Relaxed structures: bilayer ZrNbS4

The layers stand free in vacuum.

One layer alone (1 Nb, 4 S and 1 Zr atoms), relaxed in r2SCAN+rVV10:
6
Lattice="3.5039 0 0 0 6.1167 0 0 0 25.92" pbc="T T F"
S 0 2.089 14.426
S 1.752 5.041 14.409
Zr 0 0.007 15.911
Nb 1.752 3.065 15.911
S 1.752 1.089 17.414
S 0 4.041 17.396
